Relaxed point defects in CdZn2Sn3O9 (P3c1)

Each is one defect in a periodic cell, named by the atoms that it adds and removes. Nearby atoms may have rearranged, and its site needn't be the most stable one. Unless it was free, the lattice is the bulk crystal's, which may come from another functional.

O in place of one Sn atom (Cd8O73Sn23Zn16, charge -1, atomic moments summing to 0.9 μB), loosely relaxed in r2SCAN:
120
Lattice="10.7169 0 0 5.3585 9.2811 0 0 0 14.0609" pbc="T T T"
Sn 5.356 9.276 0.025
Sn 10.697 9.264 0.045
O 4.589 1.632 1.002
O 9.952 1.615 1.008
O 6.999 3.157 0.981
O 12.342 3.175 0.982
O 4.456 4.45 0.976
O 9.812 4.457 0.985
O 7.268 6.266 1.007
O 12.628 6.269 0.993
O 9.689 7.796 1.046
O 15.007 7.812 0.982
O 7.139 9.102 1.008
O 12.504 9.128 1.004
Zn 2.669 1.545 1.705
Zn 8.03 1.541 1.719
Zn 5.338 6.176 1.666
Zn 10.704 6.168 1.707
Sn 5.364 3.082 2.31
Sn 10.704 3.087 2.311
Sn 8.032 7.727 2.328
Sn 13.372 7.721 2.314
O 3.261 0.118 3.318
O 8.598 0.086 3.341
O 6.503 1.745 3.331
O 1.158 1.757 3.29
O 3.645 2.759 3.331
O 8.972 2.75 3.307
O 5.952 4.747 3.303
O 11.277 4.759 3.299
O 3.82 6.374 3.293
O 6.285 7.413 3.306
O 11.65 7.398 3.333
O 9.163 6.396 3.358
Cd 10.703 0.02 3.856
Cd 8.05 4.621 3.889
Cd 13.373 4.615 3.852
Cd 10.707 9.269 3.878
Sn 5.362 6.182 4.716
Sn 8.053 1.548 4.776
Sn 2.652 1.552 4.769
Sn 10.71 6.146 4.782
O 7.023 9.269 5.641
O 4.471 1.366 5.739
O 9.825 1.371 5.724
O 1.942 3.196 5.71
O 7.213 3.174 5.701
O 4.348 4.716 5.712
O 7.144 6.015 5.721
O 12.555 6.07 5.66
O 4.6 7.802 5.706
O 9.96 7.804 5.745
O 6.998 0.068 5.76
O 9.695 4.691 5.777
Zn 5.318 3.079 6.27
Zn 8.046 7.7 6.326
Zn 13.414 7.743 6.264
Zn 10.73 3.122 7.005
Sn 8.021 4.626 7.041
Sn 2.7 4.663 7.005
Sn 5.386 9.268 6.997
Sn 10.706 9.257 7.065
O 11.548 1.53 7.917
O 3.731 3.168 8.024
O 11.748 4.556 8.035
O 14.181 6.315 7.997
O 6.414 7.79 8.02
O 14.31 9.136 8.037
O 6.086 1.581 8.119
O 8.949 3.198 8.058
O 6.224 4.485 8.061
O 8.782 6.28 8.054
O 11.717 7.822 8.115
O 8.922 9.124 8.054
Zn 2.611 1.567 8.618
Zn 8.06 1.591 8.587
Zn 10.727 6.046 8.712
Zn 5.366 6.204 8.667
Sn 5.338 3.101 9.341
Sn 13.421 7.757 9.311
Sn 8.041 7.738 9.352
O 10.864 2.863 9.949
O 7.64 0.241 10.345
O 4.426 7.389 10.335
O 2.069 0.101 10.394
O 4.137 1.783 10.368
O 1.568 2.686 10.364
O 7.078 2.771 10.413
O 4.681 4.712 10.38
O 10.197 4.976 10.38
O 6.902 6.361 10.362
O 10.013 1.984 10.464
O 12.323 6.556 10.475
O 9.718 7.546 10.457
Cd 8.165 4.601 10.654
Cd 13.245 4.641 10.74
Cd 5.453 0.06 10.755
Cd 5.344 9.221 10.893
Sn 2.703 1.451 11.844
Sn 5.355 6.134 11.75
Sn 10.7 6.281 11.812
Sn 7.937 1.585 11.888
O 9.072 0.111 12.731
O 3.389 3.164 12.722
O 8.825 3.182 12.728
O 6.381 4.676 12.748
O 11.748 4.729 12.729
O 3.698 0.014 12.821
O 0.887 1.381 12.779
O 6.143 1.398 12.757
O 3.575 6.031 12.764
O 8.909 6.049 12.798
O 6.083 7.8 12.756
O 11.509 7.883 12.775
Zn 13.419 7.723 13.341
Zn 5.293 3.125 13.361
Zn 10.74 3.113 13.352
Zn 7.989 7.703 13.353
Sn 8.022 4.644 14.048
Sn 13.376 4.647 14.04

O in place of one Sn atom (Cd8O73Sn23Zn16, charge -3, atomic moments summing to 0.9 μB), loosely relaxed in r2SCAN:
120
Lattice="10.7169 0 0 5.3585 9.2811 0 0 0 14.0609" pbc="T T T"
Sn 5.359 0.023 0.056
O 4.599 1.626 1.048
O 7.005 3.178 0.974
O 4.483 4.482 0.973
O 7.288 6.287 0.986
O 12.641 6.277 0.961
O 9.694 7.825 1.027
O 15.037 7.813 0.997
O 7.148 9.132 0.972
O 9.961 1.551 1.078
O 12.444 3.223 1.078
O 9.761 4.543 1.082
O 12.481 9.13 1.061
Zn 5.36 6.194 1.625
Zn 8.047 1.542 1.705
Zn 2.679 1.562 1.705
Zn 10.714 6.201 1.711
Sn 10.721 3.1 2.226
Sn 5.377 3.109 2.299
Sn 13.397 7.717 2.306
Sn 8.022 7.761 2.294
O 3.259 0.128 3.327
O 1.179 1.797 3.289
O 6.52 1.77 3.32
O 9.002 2.741 3.287
O 5.993 4.773 3.286
O 11.266 4.771 3.287
O 3.808 6.352 3.296
O 9.155 6.469 3.346
O 11.667 7.404 3.328
O 6.281 7.452 3.296
O 8.592 0.064 3.352
O 3.695 2.779 3.358
Cd 5.364 0.011 3.842
Cd 10.707 0.07 3.806
Cd 8.104 4.633 3.82
Cd 13.346 4.598 3.83
Sn 5.36 6.187 4.695
Sn 2.665 1.58 4.762
Sn 8.075 1.555 4.758
Sn 10.703 6.17 4.756
O 1.676 0.045 5.694
O 6.993 0.075 5.721
O 9.823 1.278 5.678
O 4.485 1.39 5.728
O 2.016 3.211 5.708
O 7.242 3.186 5.67
O 4.36 4.732 5.713
O 9.605 4.798 5.682
O 7.12 6.051 5.709
O 12.522 6.067 5.698
O 4.588 7.773 5.712
O 9.964 7.845 5.732
Zn 5.351 3.102 6.27
Zn 8.048 7.713 6.252
Zn 13.4 7.755 6.271
Sn 5.365 0.02 7.044
Sn 2.68 4.643 6.983
Sn 8.047 4.63 6.978
Sn 5.355 9.27 6.966
O 6.131 1.632 8.041
O 3.722 3.179 8.034
O 6.232 4.484 8.003
O 8.808 6.282 8.004
O 14.169 6.284 8.027
O 6.408 7.784 8.002
O 11.756 7.829 8.041
O 14.286 9.117 8.037
O 8.863 3.253 8.141
O 8.961 9.142 8.086
O 0.777 1.312 8.242
O 11.82 4.639 8.211
Zn 10.742 3.06 8.367
Zn 5.365 6.183 8.645
Zn 10.732 6.204 8.633
Zn 2.683 1.571 8.748
Zn 8.075 1.577 8.764
Sn 5.356 3.108 9.315
Sn 8.048 7.698 9.305
Sn 13.414 7.738 9.33
O 4.723 4.772 10.337
O 6.887 6.371 10.325
O 9.785 7.352 10.341
O 4.439 7.512 10.349
O 7.396 0.066 10.37
Cd 0.114 0.19 10.414
O 4.285 1.746 10.37
O 9.399 1.706 10.42
O 1.858 2.582 10.373
O 6.973 2.751 10.446
O 10.066 4.919 10.367
O 12.296 6.459 10.449
O 10.572 3.589 10.454
Cd 13.273 4.558 10.55
O 7.577 9.211 10.517
Cd 7.953 4.588 10.847
Cd 10.681 9.248 10.823
Sn 5.317 6.235 11.724
Sn 2.753 1.505 11.801
Sn 7.968 1.483 11.809
Sn 10.761 6.295 11.849
Zn 10.704 3.052 12.474
O 0.904 1.376 12.726
O 8.762 3.194 12.722
O 11.729 4.721 12.714
O 6.397 4.768 12.738
O 3.554 6.024 12.739
O 3.747 0.038 12.796
O 9.003 0.065 12.833
O 6.207 1.409 12.808
O 3.473 3.156 12.782
O 8.94 6.064 12.76
O 6.096 7.802 12.776
O 11.515 7.886 12.801
Zn 5.382 3.156 13.307
Zn 7.989 7.74 13.304
Zn 13.43 7.701 13.365
Sn 10.703 0.024 14.017
Sn 2.671 4.62 14.018
Sn 8.061 4.651 14.057

Cd in place of one O atom (Cd9O71Sn24Zn16, charge +2), loosely relaxed in r2SCAN:
120
Lattice="10.7169 0 0 5.3585 9.2811 0 0 0 14.0609" pbc="T T T"
Sn 8.045 4.653 0.036
Sn 10.732 9.272 0.048
Sn 13.404 4.719 0.081
Sn 16.058 9.269 0.075
O 4.604 1.646 1.004
O 9.942 1.627 1.038
O 6.994 3.182 1.023
O 12.365 3.189 1.003
O 9.831 4.488 1.025
O 7.28 6.278 1.028
O 12.618 6.305 1.047
O 9.686 7.813 1.026
O 7.15 9.109 1.026
O 12.511 9.124 1.034
O 4.459 4.528 1.089
O 15.052 7.815 1.061
Zn 2.675 1.554 1.592
Zn 8.029 1.554 1.699
Zn 5.367 6.2 1.722
Zn 10.708 6.195 1.704
Sn 5.359 3.114 2.328
Sn 10.704 3.095 2.306
Sn 8.047 7.72 2.32
Sn 13.397 7.74 2.331
O 3.318 0.101 3.297
O 1.112 1.717 3.283
O 3.602 2.813 3.297
O 8.986 2.765 3.347
O 9.197 6.389 3.335
O 8.58 0.119 3.352
O 6.461 1.781 3.38
O 5.943 4.749 3.375
O 11.307 4.69 3.395
O 3.852 6.443 3.362
O 6.366 7.428 3.409
O 11.689 7.366 3.361
Cd 13.412 4.701 3.841
Cd 10.763 9.243 3.836
Cd 16.027 9.255 3.829
Cd 8.04 4.637 3.86
Sn 2.67 1.54 4.566
Sn 8.037 1.549 4.756
Sn 5.372 6.178 4.777
Sn 10.707 6.163 4.761
O 6.993 0.064 5.727
O 9.85 1.372 5.733
O 4.302 4.701 5.739
O 12.507 6.003 5.742
O 4.583 7.825 5.717
O 9.95 7.817 5.716
O 1.724 0.159 5.818
O 4.355 1.437 5.83
O 1.944 3.041 5.849
O 7.275 3.149 5.76
O 9.677 4.695 5.751
O 7.167 5.996 5.751
Zn 5.381 3.122 6.315
Zn 10.687 3.094 6.267
Zn 8.03 7.709 6.259
Zn 13.386 7.721 6.304
Sn 10.756 9.233 7.045
Sn 8.03 4.592 7.069
Sn 13.393 4.672 7.071
Sn 16.037 9.238 7.05
Zn 2.752 1.602 7.248
O 6.218 4.404 8.037
O 6.382 7.719 7.95
O 11.774 7.773 8.035
O 8.93 9.097 7.977
O 14.263 9.116 8.04
O 6.061 1.575 8.097
O 11.509 1.568 8.08
O 9.09 3.128 8.051
O 3.656 3.17 8.089
O 11.62 4.441 8.073
O 8.82 6.196 8.059
O 14.155 6.274 8.055
Zn 8.012 1.534 8.741
Zn 5.337 6.12 8.721
Zn 10.751 6.164 8.745
Sn 8 7.553 9.325
Sn 5.3 3.04 9.384
Sn 10.708 3.085 9.375
Sn 13.413 7.735 9.364
Cd 2.264 0.845 9.65
O 7.453 0.088 10.392
O 9.598 1.716 10.388
O 7.056 2.722 10.375
O 4.738 4.713 10.385
O 10.132 4.739 10.389
O 6.852 6.281 10.362
O 12.239 6.417 10.374
O 4.43 7.405 10.37
O 9.742 7.398 10.38
O 4.165 1.767 10.556
O 1.63 2.768 10.596
Cd 8.039 4.572 10.923
Cd 13.367 4.656 10.869
Cd 10.713 9.262 10.909
Cd 5.418 9.245 10.991
Sn 8.044 1.527 11.792
Sn 5.335 6.162 11.801
Sn 10.711 6.182 11.802
Sn 2.731 1.715 12.149
O 3.681 0.069 12.817
O 9.092 0.067 12.779
O 6.251 1.373 12.789
O 8.792 3.174 12.782
O 6.403 4.724 12.789
O 11.77 4.728 12.792
O 8.918 6.034 12.781
O 3.549 6.076 12.789
O 6.121 7.828 12.758
O 11.462 7.83 12.771
O 0.88 1.406 12.873
O 3.559 3.327 12.882
Zn 10.697 3.141 13.35
Zn 13.376 7.766 13.305
Zn 5.474 3.095 13.408
Zn 8.021 7.713 13.368

Cd in place of one O atom (Cd9O71Sn24Zn16, charge +4), loosely relaxed in r2SCAN:
120
Lattice="10.7169 0 0 5.3585 9.2811 0 0 0 14.0609" pbc="T T T"
Sn 2.708 4.645 0.007
Sn 8.088 4.662 0.033
Sn 5.431 9.278 0.031
O 9.673 7.823 0.93
O 4.665 1.643 0.964
O 7.05 3.181 1.008
O 4.473 4.487 1.038
O 9.897 4.505 1.042
O 7.29 6.248 1.016
O 15.084 7.788 0.961
O 12.533 9.103 0.97
O 10.061 1.636 1.071
O 12.439 3.175 1.124
O 12.646 6.205 1.06
O 7.107 9.195 1.152
Zn 2.794 1.546 1.466
Zn 8.096 1.54 1.461
Zn 10.721 6.244 1.59
Zn 5.378 6.186 1.658
Sn 8.054 7.7 2.24
Sn 13.45 7.717 2.23
Sn 5.378 3.101 2.272
Sn 10.773 3.133 2.339
O 3.33 0.069 3.22
O 8.715 0.107 3.204
O 6.451 1.701 3.242
O 3.623 2.725 3.326
O 9.009 2.861 3.289
O 3.888 6.438 3.308
O 9.29 6.434 3.253
O 5.947 4.677 3.41
O 6.383 7.389 3.351
O 11.79 7.371 3.354
O 11.35 4.62 3.59
Cd 2.759 4.675 3.685
Cd 8.062 4.744 3.813
Cd 10.771 9.19 3.758
Cd 5.431 9.26 3.808
O 11.736 2.005 3.935
Sn 8.037 1.545 4.436
Sn 2.824 1.354 4.635
Sn 5.367 6.19 4.733
Sn 10.748 6.212 4.738
O 1.707 0.034 5.723
O 7.067 0.15 5.748
O 4.235 4.685 5.679
O 9.595 4.821 5.707
O 7.128 6.013 5.74
O 12.554 5.994 5.739
O 4.603 7.826 5.729
O 9.984 7.87 5.687
O 9.627 1.28 5.773
O 4.494 1.423 5.754
O 7.318 3.042 5.789
Cd 10.888 3.094 5.902
Zn 5.352 3.154 6.245
Zn 13.393 7.735 6.183
Zn 8.071 7.683 6.341
Zn 8.029 1.531 7.029
Sn 5.41 9.24 7.048
Sn 8.05 4.684 7.059
Sn 10.711 9.262 7.06
Sn 2.809 4.841 7.178
O 11.529 1.702 7.868
O 11.659 4.456 7.883
O 3.733 3.202 7.963
O 6.246 4.463 7.999
O 8.825 6.319 8.017
O 6.447 7.821 8.047
O 11.844 7.829 8
O 8.953 9.138 8.045
O 6.209 1.574 8.096
O 8.993 3.147 8.105
O 14.29 6.433 8.051
O 14.355 9.276 8.148
Zn 2.716 1.565 8.706
Zn 10.755 6.225 8.708
Zn 5.461 6.214 8.796
Zn 8.12 1.603 9.287
Sn 5.397 3.115 9.342
Sn 10.776 3.108 9.275
Sn 8.085 7.759 9.369
Sn 13.451 7.789 9.381
O 2.114 0.143 10.342
O 4.246 1.786 10.323
O 1.78 2.785 10.284
O 4.82 4.783 10.335
O 10.204 4.787 10.259
O 12.309 6.395 10.304
O 6.951 6.41 10.375
O 4.448 7.444 10.412
O 9.823 7.437 10.358
O 7.54 0.102 10.517
O 9.677 1.873 10.507
O 7.063 2.794 10.502
Cd 0.031 0.028 10.922
Cd 5.399 0.04 10.873
Cd 2.734 4.643 10.905
Cd 8.122 4.651 10.892
Sn 2.708 1.568 11.749
Sn 10.787 6.187 11.745
Sn 5.411 6.199 11.803
Sn 8.08 1.578 11.965
O 3.744 0.09 12.73
O 11.794 4.696 12.747
O 8.992 6.002 12.732
O 11.537 7.81 12.742
O 9.137 0.098 12.831
O 0.958 1.411 12.799
O 6.257 1.404 12.793
O 3.467 3.182 12.767
O 8.865 3.205 12.84
O 6.438 4.722 12.774
O 3.599 6.03 12.762
O 6.204 7.838 12.773
Zn 8.13 7.712 13.152
Zn 13.454 7.743 13.243
Zn 5.389 3.123 13.292
Zn 10.776 3.096 13.312
Sn 10.747 9.269 14.038

Cd in place of one O atom (Cd9O71Sn24Zn16, charge +3, atomic moments summing to 0.7 μB), relaxed in r2SCAN:
120
Lattice="10.7169 0 0 5.3585 9.2811 0 0 0 14.0609" pbc="T T T"
Sn 2.708 4.648 0.007
Sn 8.081 4.678 0.035
Sn 5.425 9.278 0.029
O 4.651 1.644 0.972
O 10.034 1.648 1.014
O 7.039 3.191 0.991
O 4.487 4.495 1.015
O 9.879 4.528 1.029
O 12.651 6.235 1.038
O 7.304 6.279 1.02
O 9.686 7.843 0.978
O 15.087 7.795 0.975
O 12.54 9.109 0.964
O 12.423 3.174 1.072
O 7.123 9.199 1.122
Zn 8.083 1.551 1.463
Zn 2.782 1.564 1.558
Zn 10.729 6.239 1.631
Zn 5.386 6.192 1.657
Sn 13.443 7.728 2.248
Sn 5.383 3.105 2.269
Sn 10.753 3.132 2.295
Sn 8.054 7.746 2.275
O 8.732 0.11 3.203
O 6.46 1.697 3.231
O 8.981 2.862 3.247
O 3.238 0.134 3.306
O 3.628 2.752 3.295
O 3.878 6.431 3.313
O 9.267 6.461 3.284
O 6.369 7.378 3.345
O 5.954 4.688 3.397
O 11.771 7.426 3.364
O 11.339 4.698 3.463
Cd 2.748 4.668 3.739
O 11.689 1.982 3.761
Cd 8.067 4.741 3.81
Cd 10.693 9.234 3.789
Cd 5.451 9.26 3.802
Sn 8.046 1.541 4.435
Sn 2.767 1.499 4.735
Sn 5.376 6.188 4.738
Sn 10.751 6.22 4.733
O 1.676 0.034 5.723
O 4.562 1.401 5.729
O 4.276 4.69 5.688
O 9.646 4.776 5.691
O 7.156 6.01 5.731
O 12.554 5.98 5.722
O 4.603 7.816 5.733
O 9.991 7.853 5.706
O 7.103 0.143 5.759
O 9.66 1.304 5.763
O 7.337 3.045 5.78
Cd 11.02 3.072 5.902
Zn 13.399 7.713 6.19
Zn 5.372 3.144 6.254
Zn 8.073 7.702 6.322
Zn 8.068 1.538 7.024
Sn 8.078 4.672 7.045
Sn 5.415 9.236 7.046
Sn 2.789 4.77 7.145
Sn 10.729 9.262 7.053
O 11.517 1.663 7.935
O 3.762 3.171 7.972
O 6.27 4.45 7.996
O 11.662 4.475 7.953
O 8.839 6.301 8.016
O 14.26 6.373 8.044
O 6.445 7.802 8.043
O 11.841 7.823 8.002
O 8.962 9.132 8.037
O 6.239 1.564 8.106
O 8.99 3.139 8.115
O 14.355 9.253 8.138
Zn 2.715 1.55 8.714
Zn 10.767 6.212 8.714
Zn 5.446 6.191 8.766
Zn 8.099 1.584 9.287
Sn 5.4 3.109 9.341
Sn 10.771 3.099 9.283
Sn 8.086 7.746 9.353
Sn 13.448 7.763 9.363
O 2.127 0.127 10.345
O 4.254 1.775 10.331
O 1.776 2.774 10.302
O 4.821 4.775 10.336
O 10.195 4.77 10.291
O 12.302 6.401 10.325
O 6.946 6.404 10.364
O 4.451 7.437 10.389
O 9.82 7.426 10.352
O 7.541 0.085 10.514
O 9.66 1.858 10.508
O 7.06 2.784 10.512
Cd 0.038 0.021 10.909
Cd 5.399 0.023 10.885
Cd 2.728 4.642 10.892
Cd 8.109 4.65 10.894
Sn 2.714 1.561 11.755
Sn 5.406 6.201 11.79
Sn 10.776 6.188 11.755
Sn 8.081 1.571 11.973
O 3.744 0.082 12.74
O 11.792 4.701 12.746
O 8.98 6.022 12.739
O 9.131 0.078 12.822
O 0.946 1.4 12.775
O 6.255 1.406 12.799
O 3.471 3.188 12.753
O 8.86 3.214 12.831
O 6.437 4.731 12.768
O 3.595 6.035 12.754
O 6.193 7.835 12.768
O 11.521 7.815 12.752
Zn 8.113 7.723 13.208
Zn 5.387 3.131 13.297
Zn 10.779 3.091 13.302
Zn 13.438 7.735 13.28
Sn 10.742 9.277 14.058

Cd in place of one Sn atom (Cd9O72Sn23Zn16, charge -2), relaxed in r2SCAN:
120
Lattice="10.7169 0 0 5.3585 9.2811 0 0 0 14.0609" pbc="T T T"
Sn 10.712 0.004 0.019
Sn 2.686 4.641 0.019
Sn 8.038 4.64 0.001
Sn 10.715 9.273 0.019
O 4.623 1.64 0.951
O 9.927 1.652 0.951
O 7.029 3.172 1.002
O 12.344 3.181 0.951
O 4.507 4.497 0.951
O 9.813 4.499 1.003
O 7.271 6.247 1.002
O 12.648 6.283 1.006
O 9.681 7.769 0.953
O 15.026 7.809 1.006
O 7.148 9.095 0.951
O 12.515 9.106 1.007
Zn 8.042 1.534 1.691
Zn 5.346 6.189 1.691
Zn 10.726 6.195 1.691
Zn 2.68 1.546 1.858
Sn 5.382 3.096 2.28
Sn 10.702 3.11 2.279
Sn 8.029 7.711 2.28
Sn 13.396 7.733 2.343
O 3.239 0.052 3.234
O 1.105 1.808 3.234
O 3.694 2.779 3.234
O 8.691 0.092 3.341
O 6.543 1.742 3.298
O 8.992 2.776 3.335
O 5.948 4.744 3.335
O 11.294 4.794 3.298
O 3.773 6.346 3.341
O 9.174 6.398 3.336
O 6.276 7.383 3.298
O 11.649 7.479 3.342
Cd 8.038 4.64 3.849
Cd 0.116 0.041 3.889
Cd 5.264 0.078 3.889
Cd 2.658 4.517 3.89
Sn 8.05 1.524 4.733
Sn 5.334 6.186 4.734
Sn 10.73 6.208 4.734
Cd 2.678 1.546 4.941
O 7.303 3.17 5.733
O 9.678 4.738 5.733
O 7.132 6.012 5.734
O 7.066 0.06 5.759
O 4.692 1.392 5.784
O 9.821 1.379 5.755
O 12.521 3.365 5.786
O 4.323 4.724 5.756
O 12.49 6.086 5.758
O 4.557 7.771 5.759
O 9.97 7.814 5.756
O 6.898 9.159 5.785
Zn 5.37 3.128 6.252
Zn 10.679 3.083 6.253
Zn 8.065 7.706 6.251
Zn 13.395 7.731 6.273
Sn 8.038 4.64 7.038
Sn 5.396 0.013 7.066
Sn 13.366 4.665 7.066
Sn 5.351 9.24 7.066
O 9.08 3.187 8.049
O 11.467 1.618 8.061
O 3.705 3.18 8.061
O 6.26 4.465 8.05
O 8.775 6.268 8.05
O 14.141 6.259 8.085
O 11.746 7.826 8.085
O 8.94 9.121 8.061
O 14.301 9.116 8.085
O 6.156 1.584 8.151
O 11.626 4.539 8.152
O 6.329 7.798 8.153
Zn 2.678 1.546 8.703
Zn 8.067 1.548 8.734
Zn 5.344 6.16 8.735
Zn 10.701 6.211 8.734
Sn 5.362 3.079 9.342
Sn 10.727 3.103 9.342
Sn 8.023 7.737 9.341
Sn 13.396 7.733 9.362
O 2.101 0.107 10.378
O 7.473 0.099 10.4
O 4.216 1.765 10.379
O 9.573 1.771 10.365
O 1.722 2.767 10.379
O 7.076 2.775 10.4
O 4.786 4.744 10.365
O 10.133 4.739 10.4
O 6.904 6.405 10.401
O 12.253 6.421 10.402
O 4.387 7.399 10.402
O 9.754 7.403 10.364
Cd 8.038 4.64 10.867
Cd 13.393 4.646 10.859
Cd 5.356 9.274 10.859
Cd 10.724 9.28 10.859
Sn 2.679 1.546 11.785
Sn 8.045 1.548 11.792
Sn 5.357 6.179 11.792
Sn 10.712 6.191 11.792
O 3.725 0.06 12.735
O 0.871 1.383 12.735
O 3.443 3.194 12.734
O 9.073 0.061 12.759
O 6.252 1.385 12.762
O 8.818 3.188 12.754
O 6.391 4.69 12.754
O 11.75 4.72 12.762
O 3.555 6.032 12.76
O 8.906 6.042 12.755
O 6.112 7.814 12.761
O 11.485 7.826 12.76
Zn 5.347 3.075 13.337
Zn 10.738 3.091 13.337
Zn 8.028 7.752 13.338
Zn 13.396 7.733 13.365

Cd in place of one Sn atom (Cd9O72Sn23Zn16, charge -1, atomic moments summing to 0.9 μB), loosely relaxed in r2SCAN:
120
Lattice="10.7169 0 0 5.3585 9.2811 0 0 0 14.0609" pbc="T T T"
Sn 10.709 0.007 0.014
Sn 2.685 4.641 0.015
Sn 10.715 9.271 0.016
O 4.601 1.638 0.971
O 9.936 1.651 0.967
O 7.033 3.167 0.996
O 12.36 3.169 0.973
O 4.501 4.489 0.967
O 9.815 4.502 0.999
O 7.268 6.252 0.999
O 12.65 6.278 1.01
O 9.677 7.776 0.963
O 15.032 7.816 1.014
O 7.153 9.123 0.974
O 12.507 9.11 1.015
Zn 8.044 1.531 1.69
Zn 5.344 6.19 1.691
Zn 10.728 6.196 1.689
Zn 2.68 1.536 1.839
Sn 5.401 3.102 2.27
Sn 10.696 3.119 2.274
Sn 8.032 7.699 2.282
Sn 13.396 7.731 2.341
O 3.24 0.065 3.23
O 1.129 1.796 3.223
O 3.67 2.754 3.215
O 8.68 0.095 3.342
O 6.534 1.748 3.304
O 8.999 2.772 3.339
O 5.941 4.736 3.342
O 11.294 4.783 3.303
O 3.781 6.347 3.339
O 9.175 6.397 3.341
O 6.283 7.383 3.303
O 11.651 7.466 3.34
Cd 0.094 0.03 3.883
Cd 5.28 0.061 3.883
Cd 2.656 4.536 3.893
Cd 8.038 4.637 3.859
Sn 8.051 1.525 4.74
Sn 5.333 6.185 4.74
Sn 10.73 6.206 4.74
Cd 2.678 1.542 4.947
O 9.837 1.378 5.74
O 7.304 3.169 5.735
O 4.315 4.709 5.74
O 9.676 4.738 5.734
O 7.13 6.01 5.736
O 9.966 7.824 5.747
O 7.056 0.062 5.758
O 4.687 1.399 5.769
O 12.523 3.358 5.774
O 12.497 6.082 5.755
O 4.562 7.782 5.755
O 6.906 9.16 5.771
Zn 5.38 3.133 6.274
Zn 10.675 3.091 6.27
Zn 8.066 7.694 6.268
Zn 13.395 7.734 6.285
Sn 8.039 4.64 7.046
Sn 5.392 0.007 7.072
Sn 13.367 4.664 7.07
Sn 5.347 9.248 7.074
O 9.083 3.181 8.042
O 6.254 4.463 8.044
O 8.776 6.274 8.045
O 6.148 1.589 8.137
O 11.472 1.621 8.053
O 3.709 3.176 8.051
O 11.622 4.532 8.141
O 14.146 6.262 8.078
O 6.338 7.8 8.138
O 11.749 7.819 8.078
O 8.933 9.124 8.05
O 14.293 9.118 8.079
Zn 2.679 1.548 8.716
Zn 8.061 1.548 8.736
Zn 5.347 6.164 8.736
Zn 10.703 6.208 8.737
Sn 5.359 3.082 9.346
Sn 10.725 3.101 9.345
Sn 8.026 7.739 9.345
Sn 13.396 7.733 9.363
O 2.101 0.108 10.379
O 7.469 0.099 10.399
O 4.215 1.765 10.38
O 9.57 1.77 10.364
O 1.721 2.767 10.379
O 7.074 2.774 10.397
O 4.786 4.749 10.364
O 10.133 4.74 10.396
O 6.903 6.408 10.398
O 12.255 6.418 10.4
O 4.389 7.404 10.401
O 9.757 7.404 10.363
Cd 8.037 4.64 10.866
Cd 13.395 4.645 10.86
Cd 10.722 9.279 10.86
Cd 16.072 9.278 10.86
Sn 2.679 1.547 11.784
Sn 8.04 1.548 11.791
Sn 5.358 6.185 11.791
Sn 10.714 6.189 11.79
O 3.721 0.064 12.745
O 0.873 1.385 12.743
O 3.442 3.192 12.743
O 9.069 0.065 12.765
O 6.245 1.388 12.771
O 8.813 3.184 12.755
O 6.39 4.697 12.755
O 11.75 4.716 12.768
O 3.56 6.033 12.766
O 8.911 6.04 12.754
O 6.118 7.819 12.772
O 11.484 7.823 12.764
Zn 5.348 3.085 13.314
Zn 10.732 3.092 13.319
Zn 8.035 7.747 13.322
Zn 13.396 7.733 13.36
Sn 8.039 4.642 14.054
